Relaxed structures: C2/m TaAs2(100) on F-43m InAs(110)

3 cells of TaAs2(100) on 3 of InAs(110), with [001] along [1-1-2]; the film is strained by +3.2% and −4.2% in the plane and +0.6% along its normal. The learned potential PET-MAD placed the film on the substrate, for up to three pairs of terminations. DFT then relaxed up to 6 Å on each side of the interface, with the rest of the substrate held and the rest of the film rigid, and the same atoms of each slab alone.

The interface (69 As, 33 In and 18 Ta atoms), relaxed in r2SCAN+rVV10:
120
Lattice="4.3047 6.0877 0 -8.6093 6.0877 0 0 0 48" pbc="T T F"
As -2.147 1.722 6.924
As -6.452 7.81 6.924
As -2.147 7.81 6.924
In 0.003 0.433 7.656
In -4.302 6.521 7.656
In 0.003 6.521 7.656
In -2.143 3.034 9.235
In -6.447 9.122 9.235
In -2.143 9.122 9.235
As -4.296 4.554 9.358
As 0.009 4.554 9.358
As -4.296 10.642 9.358
In 0.003 0.021 11.51
As -2.148 1.553 11.451
In -4.301 6.109 11.51
In 0.003 6.109 11.51
As -6.453 7.641 11.451
As -2.148 7.641 11.451
In -2.152 3.044 13.627
In 2.152 3.044 13.627
As -4.305 4.566 13.627
As 0 4.566 13.627
In -2.152 9.132 13.627
As -4.305 10.653 13.627
In 0 0 15.779
As -2.152 1.522 15.779
In -4.305 6.088 15.779
In 0 6.088 15.779
As -6.457 7.61 15.779
As -2.152 7.61 15.779
In -2.152 3.044 17.932
In 2.152 3.044 17.932
As -4.305 4.566 17.932
As 0 4.566 17.932
In -2.152 9.132 17.932
As -4.305 10.653 17.932
In 0 0 20.084
As -2.152 1.522 20.084
In -4.305 6.088 20.084
In 0 6.088 20.084
As -6.457 7.61 20.084
As -2.152 7.61 20.084
In -2.152 3.044 22.236
In 2.152 3.044 22.236
As -4.305 4.566 22.236
As 0 4.566 22.236
In -2.152 9.132 22.236
As -4.305 10.653 22.236
In 0.057 6.128 24.338
As -2.133 7.584 24.343
As -2.133 1.583 24.441
In -4.301 6.097 24.388
In 4.28 6.094 24.387
As -6.465 7.581 24.353
As -0.041 4.579 26.449
In -2.08 9.19 26.418
In 2.025 2.979 26.517
As -4.373 10.58 26.502
In -2.232 3.138 26.601
As -4.324 4.726 26.676
As -5.957 7.263 28.399
In -3.197 7.652 28.573
In 0.393 5.754 28.745
In -4.134 11.905 28.72
As -2.218 1.798 28.888
As -5.144 3.89 29.051
As -0.825 4.045 30.512
As -3.615 5.956 30.516
As -6.671 8.189 30.515
As 2.277 5.245 30.697
As -0.677 7.351 30.708
As -3.496 9.411 30.706
Ta -6.232 5.534 30.83
Ta -0.535 1.428 30.933
Ta -3.328 3.409 30.864
Ta 0.263 5.495 32.469
Ta -2.64 7.53 32.464
Ta -5.495 9.544 32.454
As -1.13 9.663 32.489
As -4.008 11.674 32.507
As 1.735 7.613 32.56
As -5.208 6.908 32.935
As 0.52 2.858 32.993
As -2.327 4.887 32.958
As 1.982 4.89 34.478
As -0.903 6.926 34.469
As -3.772 8.946 34.478
As -4.988 4.179 34.842
As -7.856 6.202 34.844
As -2.119 2.161 34.865
Ta -0.604 4.286 35.016
Ta -3.486 6.309 35.011
Ta -6.346 8.333 35.013
Ta 2.967 6.298 36.511
Ta 0.097 8.327 36.511
Ta -2.773 10.357 36.511
As 0.172 2.342 36.614
As -2.698 4.371 36.614
As -5.568 6.401 36.614
As 0.394 5.699 37.103
As -2.476 7.728 37.103
As -5.346 9.758 37.103
As 1.836 7.743 38.499
As -1.034 9.772 38.499
As -3.903 11.801 38.499
As 0.634 2.99 38.912
As -2.236 5.019 38.912
As -5.106 7.049 38.912
Ta 2.127 5.111 39.162
Ta -0.743 7.14 39.162
Ta -3.613 9.169 39.162
Ta -1.483 3.043 40.464
Ta -4.353 5.073 40.464
Ta -7.223 7.102 40.464
As 0.031 5.19 40.803
As -2.839 7.219 40.803
As -5.708 9.248 40.803
As 3.257 6.698 41.12
As 0.387 8.727 41.12
As -2.483 10.757 41.12

The strained slab of C2/m TaAs2(100) alone (36 As and 18 Ta atoms), relaxed in r2SCAN+rVV10:
54
Lattice="4.3047 6.0877 0 -8.6093 6.0877 0 0 0 24" pbc="T T F"
As -0.899 3.893 6.361
As -3.768 5.922 6.361
As -6.638 7.951 6.361
As 2.376 5.48 6.974
As -0.494 7.508 6.973
As -3.364 9.538 6.973
Ta -0.354 1.618 7.296
Ta -3.225 3.647 7.296
Ta -6.095 5.676 7.296
Ta 0.207 5.456 8.616
Ta -2.663 7.485 8.616
Ta -5.533 9.514 8.616
As 1.704 7.574 8.767
As -1.166 9.603 8.767
As -4.035 11.632 8.767
As 0.533 2.873 9.308
As -2.337 4.902 9.308
As -5.207 6.932 9.308
As 1.973 4.911 10.66
As -0.896 6.94 10.66
As -3.766 8.969 10.659
As -2.128 2.156 11.14
As -4.998 4.185 11.14
As -7.868 6.214 11.14
Ta -0.602 4.312 11.267
Ta -3.472 6.342 11.267
Ta -6.341 8.371 11.267
Ta 2.96 6.308 12.76
Ta 0.09 8.337 12.76
Ta -2.78 10.367 12.76
As 0.165 2.352 12.864
As -2.705 4.381 12.864
As -5.575 6.411 12.864
As 0.387 5.709 13.353
As -2.483 7.738 13.353
As -5.353 9.767 13.353
As 1.829 7.752 14.749
As -1.04 9.782 14.749
As -3.91 11.811 14.749
As 0.627 3 15.161
As -2.243 5.029 15.161
As -5.113 7.059 15.161
Ta 2.12 5.121 15.412
Ta -0.75 7.15 15.412
Ta -3.62 9.179 15.412
Ta -1.49 3.053 16.714
Ta -4.36 5.083 16.714
Ta -7.23 7.112 16.714
As 0.024 5.2 17.053
As -2.846 7.229 17.053
As -5.715 9.258 17.053
As 3.25 6.708 17.37
As 0.38 8.737 17.37
As -2.49 10.767 17.37
